Relaxed point defects in RuSi (P213)

Each is one defect in a periodic cell, named by the atoms that it adds and removes. Nearby atoms may have rearranged, and its site needn't be the most stable one. Unless it was free, the lattice is the bulk crystal's, which may come from another functional.

One Ru vacancy (Ru79Si80, charge -2), relaxed in r2SCAN:
159
Lattice="4.7048 9.4095 9.4095 9.4095 -4.7048 9.4095 4.7048 9.4095 -9.4095" pbc="T T T"
Ru 6.458 8.823 -6.473
Ru 5.314 5.327 -4.107
Ru 5.326 10.013 -4.106
Si 6.301 7.814 -3.954
Si 6.291 12.521 -3.95
Si 3.113 5.464 -3.121
Si 7.822 5.466 -3.124
Si 7.823 10.17 -3.122
Si 7.817 14.881 -3.117
Ru 4.096 7.669 -2.97
Ru 8.807 7.667 -2.969
Ru 8.803 12.37 -2.963
Ru 6.444 4.095 -1.748
Ru 6.448 8.795 -1.746
Ru 11.162 8.789 -1.732
Si 5.468 6.294 -1.597
Si 10.191 6.29 -1.602
Si 10.176 10.992 -1.591
Si 3.94 3.928 -0.77
Si 8.652 3.945 -0.772
Si 8.653 8.639 -0.767
Si 8.646 13.353 -0.763
Ru 2.94 1.753 -0.589
Ru 7.672 6.442 -0.619
Ru 12.417 6.38 -0.641
Ru 7.669 11.147 -0.616
Ru 5.317 5.316 0.604
Ru 10.033 5.319 0.596
Ru 5.317 10.018 0.609
Ru 10.022 10.011 0.607
Ru 10.007 14.735 0.614
Si 11.004 3.118 0.744
Si 1.573 3.08 0.775
Si 6.295 3.116 0.761
Si 6.297 7.815 0.761
Si 11.04 7.798 0.762
Si 6.296 12.523 0.764
Si 11 12.529 0.761
Si 12.679 5.388 1.51
Si 3.082 0.774 1.566
Si 3.112 5.461 1.578
Si 7.83 5.467 1.583
Si 7.822 10.167 1.585
Si 12.518 10.164 1.588
Si 7.809 14.891 1.585
Ru 4.101 2.966 1.746
Ru 8.806 2.968 1.733
Ru 13.53 7.645 1.749
Ru 4.094 7.666 1.735
Ru 8.805 7.665 1.733
Ru 8.799 12.37 1.735
Ru 8.774 17.118 1.669
Ru 11.168 4.106 2.94
Ru 6.454 4.094 2.96
Ru 6.447 8.794 2.961
Ru 11.132 8.8 2.964
Ru 11.146 13.506 2.958
Si 5.466 1.585 3.113
Si 10.18 1.597 3.116
Si 5.472 6.293 3.112
Si 10.195 6.293 3.097
Si 14.891 6.275 3.079
Si 10.165 10.997 3.118
Si 10.175 15.744 3.092
Si 3.932 -0.764 3.933
Si 3.947 3.944 3.94
Si 8.658 3.94 3.932
Si 13.378 3.947 3.896
Si 8.648 8.645 3.937
Si 13.351 8.642 3.923
Si 8.648 13.35 3.937
Si 13.348 13.354 3.933
Ru 2.969 1.748 4.093
Ru 7.672 1.738 4.089
Ru 12.382 1.747 4.086
Ru 7.671 6.445 4.091
Ru 12.379 6.447 4.093
Ru 7.665 11.146 4.091
Ru 12.368 11.15 4.088
Ru 12.381 15.838 4.089
Ru 5.322 0.605 5.316
Ru 10.021 0.605 5.318
Ru 5.318 5.312 5.313
Ru 10.024 5.315 5.309
Ru 5.322 10.007 5.325
Ru 10.009 10.02 5.321
Ru 14.72 10.019 5.312
Ru 14.731 14.721 5.311
Si 6.308 -1.594 5.473
Si 6.3 3.113 5.47
Si 11.004 3.118 5.461
Si 6.296 7.808 5.482
Si 10.998 7.818 5.462
Si 6.296 12.507 5.489
Si 10.995 12.531 5.458
Si 15.708 12.52 5.472
Si 7.824 0.755 6.294
Si 7.821 5.473 6.298
Si 12.53 5.463 6.282
Si 7.798 10.175 6.327
Si 12.519 10.172 6.288
Ru 8.803 2.964 6.443
Ru 4.087 7.664 6.442
Ru 8.795 7.676 6.448
Ru 13.505 7.664 6.443
Ru 8.801 12.38 6.42
Ru 13.501 12.372 6.438
Ru 8.815 -1.762 6.459
Ru 11.152 -0.606 7.673
Ru 6.445 4.093 7.672
Ru 11.15 4.096 7.665
Ru 6.384 8.772 7.706
Ru 11.149 8.798 7.664
Ru 15.853 8.792 7.663
Ru 15.856 13.491 7.662
Si 10.169 1.584 7.826
Si 5.452 6.295 7.823
Si 10.166 6.298 7.82
Si 14.879 6.29 7.815
Si 10.162 11.003 7.812
Si 14.883 11.001 7.814
Si 10.094 -3.193 7.974
Si 8.641 3.947 8.643
Si 13.352 3.941 8.64
Si 13.35 8.646 8.641
Si 8.609 8.67 8.648
Si 8.656 -0.803 8.668
Si 18.14 13.431 8.724
Ru 7.666 1.739 8.794
Ru 12.37 1.744 8.794
Ru 12.37 6.446 8.795
Ru 7.647 6.462 8.807
Ru 17.074 11.146 8.785
Ru 12.371 11.152 8.792
Ru 10.014 0.602 10.03
Ru 10.011 5.321 10.017
Ru 10.012 10.03 10.011
Ru 14.721 10.018 10.017
Si 6.22 7.976 10.09
Si 10.994 3.116 10.169
Si 10.994 7.827 10.167
Si 7.799 5.492 10.994
Si 12.523 5.467 10.993
Si 12.523 10.176 10.994
Ru 8.796 2.965 11.145
Ru 8.806 7.678 11.146
Ru 13.505 7.667 11.149
Ru 11.161 -0.608 12.373
Ru 11.152 4.094 12.368
Ru 11.155 8.8 12.37
Ru 15.856 8.801 12.372
Si 10.172 1.589 12.523
Si 10.171 6.299 12.521
Si 14.878 6.292 12.532
Si 13.357 3.938 13.351
Si 13.356 8.639 13.355
Ru 12.373 1.74 13.497
Ru 12.379 6.439 13.5
Si 12.531 5.448 15.702

One Si vacancy (Ru80Si79, charge -4), relaxed in r2SCAN:
159
Lattice="4.7048 9.4095 9.4095 9.4095 -4.7048 9.4095 4.7048 9.4095 -9.4095" pbc="T T T"
Ru 6.439 8.786 -6.452
Ru 5.319 5.32 -4.09
Ru 5.318 10.014 -4.093
Si 6.4 12.578 -3.994
Si 6.299 7.824 -3.938
Si 7.866 14.812 -3.196
Si 3.116 5.47 -3.104
Si 7.823 5.472 -3.113
Si 7.816 10.193 -3.13
Ru 4.097 7.665 -2.954
Ru 8.805 7.67 -2.961
Ru 8.802 12.372 -2.947
Ru 6.448 4.101 -1.739
Ru 6.452 8.802 -1.738
Ru 11.157 8.794 -1.728
Si 5.474 6.3 -1.576
Si 10.172 6.298 -1.581
Si 10.182 11.012 -1.594
Si 8.644 3.945 -0.752
Si 8.651 8.658 -0.764
Si 8.655 13.36 -0.772
Si 3.939 3.941 -0.74
Ru 2.955 1.733 -0.624
Ru 12.373 6.442 -0.612
Ru 7.679 6.452 -0.612
Ru 7.671 11.158 -0.601
Ru 0.608 0.607 0.612
Ru 5.333 5.319 0.61
Ru 10.019 5.321 0.624
Ru 5.321 10.027 0.618
Ru 10.027 10.03 0.615
Ru 10.023 14.732 0.615
Si 1.619 3.116 0.804
Si 6.278 3.109 0.789
Si 11 3.116 0.766
Si 6.297 7.813 0.78
Si 11.008 7.825 0.769
Si 6.294 12.531 0.763
Si 11.007 12.529 0.761
Si 3.12 0.794 1.614
Si 7.811 5.475 1.604
Si 12.527 5.466 1.592
Si 7.821 10.174 1.592
Si 12.534 10.168 1.597
Si 7.818 14.878 1.585
Ru 4.076 2.978 1.693
Si 3.17 5.41 1.698
Ru 4.107 7.668 1.748
Ru 8.809 7.68 1.733
Ru 13.494 7.658 1.737
Ru 8.803 12.378 1.746
Ru 8.796 17.076 1.742
Ru 8.808 2.966 1.75
Ru 6.462 4.093 2.967
Ru 11.155 4.095 2.97
Ru 6.455 8.802 2.968
Ru 11.155 8.799 2.975
Ru 11.154 13.505 2.967
Si 10.171 1.593 3.126
Si 10.169 6.297 3.126
Si 14.911 6.319 3.128
Si 10.176 11 3.119
Si 10.178 15.708 3.117
Si 5.413 1.697 3.176
Si 5.406 6.216 3.165
Si 3.944 -0.741 3.937
Si 13.361 3.944 3.943
Si 8.65 8.646 3.944
Si 13.374 8.639 3.945
Si 8.649 13.355 3.946
Si 13.363 13.35 3.944
Si 8.641 3.947 3.954
Ru 2.981 1.693 4.077
Ru 7.669 1.747 4.105
Ru 12.375 1.743 4.097
Ru 12.376 6.444 4.099
Ru 7.69 6.457 4.08
Ru 7.67 11.154 4.096
Ru 12.37 11.156 4.098
Ru 12.38 15.858 4.094
Ru 5.322 0.604 5.336
Ru 10.024 0.612 5.324
Ru 10.026 5.316 5.33
Ru 5.323 10.024 5.319
Ru 10.023 10.023 5.322
Ru 14.716 10.036 5.324
Ru 14.73 14.728 5.322
Si 6.218 3.16 5.409
Ru 5.369 5.367 5.372
Si 6.299 -1.583 5.476
Si 11.002 3.116 5.48
Si 6.282 7.786 5.475
Si 11.009 7.819 5.476
Si 6.295 12.527 5.475
Si 11.002 12.528 5.475
Si 15.716 12.516 5.476
Si 7.812 0.777 6.3
Si 7.789 5.47 6.283
Si 12.538 5.475 6.303
Si 7.818 10.172 6.297
Si 12.53 10.178 6.299
Ru 8.8 -1.74 6.448
Ru 13.535 7.676 6.435
Ru 8.801 12.381 6.448
Ru 8.809 2.963 6.457
Ru 4.079 7.687 6.458
Ru 8.806 7.668 6.451
Ru 13.501 12.385 6.451
Ru 11.152 -0.61 7.675
Ru 6.462 4.076 7.691
Ru 11.162 4.09 7.68
Ru 6.448 8.794 7.667
Ru 11.16 8.799 7.669
Ru 15.862 8.807 7.668
Ru 15.843 13.507 7.679
Si 10.173 -3.119 7.825
Si 10.182 1.593 7.841
Si 5.473 6.279 7.79
Si 10.176 6.293 7.826
Si 14.89 6.303 7.815
Si 10.172 11.001 7.826
Si 14.888 11 7.815
Si 13.367 8.65 8.634
Si 8.646 8.651 8.648
Si 18.056 13.35 8.646
Si 8.656 -0.768 8.656
Si 8.654 3.938 8.652
Si 13.36 3.929 8.664
Ru 7.679 1.73 8.807
Ru 12.384 1.728 8.828
Ru 7.67 6.447 8.8
Ru 12.38 6.449 8.796
Ru 12.371 11.156 8.8
Ru 17.076 11.155 8.8
Ru 10.022 0.602 10.031
Ru 10.027 5.318 10.026
Ru 10.015 10.023 10.017
Ru 14.725 10.026 10.026
Si 11.012 3.103 10.191
Si 6.295 7.821 10.171
Si 11.007 7.832 10.181
Si 7.824 5.47 10.998
Si 12.53 5.469 10.999
Si 12.513 10.186 11.006
Ru 8.806 2.964 11.158
Ru 8.804 7.673 11.151
Ru 13.5 7.678 11.153
Ru 11.104 -0.635 12.395
Ru 11.159 4.105 12.378
Ru 11.138 8.83 12.382
Ru 15.856 8.8 12.378
Si 10.197 1.571 12.524
Si 10.177 6.305 12.53
Si 14.877 6.295 12.529
Si 13.361 3.934 13.358
Si 13.338 8.664 13.353
Ru 12.373 1.757 13.503
Ru 12.373 6.456 13.504
Si 12.526 5.461 15.703
